Relaxed crystal structures

Eu2O2Br (C2/m), relaxed in r2SCAN+rVV10:
{"group": "C2/m", "cell": {"a": 12.752, "b": 3.959, "c": 9.578, "beta": 122.79}, "sites": [["Eu", "4i", 0.0449, 0, 0.3061], ["Eu", "4i", 0.3405, 0, 0.9458], ["O", "4i", 0.1471, 0, 0.9246], ["O", "4i", 0.4494, 0, 0.8133], ["Br", "4i", 0.3299, 0, 0.3748]]}

FeOBr (Pmmn), relaxed in r2SCAN:
{"group": "Pmmn", "origin": 2, "cell": {"a": 3.746, "b": 3.438, "c": 8.625}, "sites": [["Fe", "2b", 0.25, 0.75, 0.1021], ["O", "2a", 0.25, 0.25, 0.9607], ["Br", "2a", 0.25, 0.25, 0.3169]]}

Cu3(TeO3)2Br2 (C2/m), relaxed in r2SCAN+rVV10:
{"group": "C2/m", "cell": {"a": 9.304, "b": 6.238, "c": 8.135, "beta": 107.8}, "sites": [["Cu", "2a", 0, 0, 0], ["Cu", "4i", 0.412, 0, 0.1358], ["Te", "4i", 0.8377, 0, 0.2638], ["O", "4i", 0.6388, 0, 0.1283], ["O", "8j", 0.9164, 0.1961, 0.131], ["Br", "4i", 0.2898, 0, 0.3622]]}

Fe2O2BrF (P21/m), relaxed in r2SCAN+rVV10:
{"group": "P2_1/m", "cell": {"a": 6.361, "b": 3.766, "c": 7.829, "beta": 103.01}, "sites": [["Fe", "2e", 0.9035, 0.25, 0.1165], ["Fe", "2e", 0.4131, 0.25, 0.1248], ["O", "2e", 0.1141, 0.25, 0.9513], ["O", "2e", 0.6046, 0.25, 0.9358], ["F", "2e", 0.7043, 0.25, 0.2741], ["Br", "2e", 0.2223, 0.25, 0.371]]}

Be2(CO3)Br2 (P321), relaxed in r2SCAN+rVV10:
{"group": "P321", "cell": {"a": 4.343, "c": 8.445}, "sites": [["C", "1a", 0, 0, 0], ["O", "3e", 0.2949, 0, 0], ["Be", "2d", "1/3", "2/3", 0.087], ["Br", "2d", "1/3", "2/3", 0.3239]]}

FeGeO3Br (R-3), relaxed in r2SCAN+rVV10:
{"group": "R-3", "cell": {"a": 4.997, "c": 31.6}, "sites": [["Fe", "6c", 0, 0, 0.3333], ["Ge", "6c", 0, 0, 0.0548], ["Br", "6c", 0, 0, 0.1262], ["O", "18f", 0.332, 0, 0.0352]]}

Ni3(TeO3)2Br2 (R-3m), relaxed in r2SCAN+rVV10:
{"group": "R-3m", "cell": {"a": 5.974, "c": 21.264}, "sites": [["Ni", "9e", 0.5, 0, 0], ["Te", "6c", 0, 0, 0.0885], ["Br", "6c", 0, 0, 0.4219], ["O", "18h", 0.8338, 0.1662, 0.05]]}
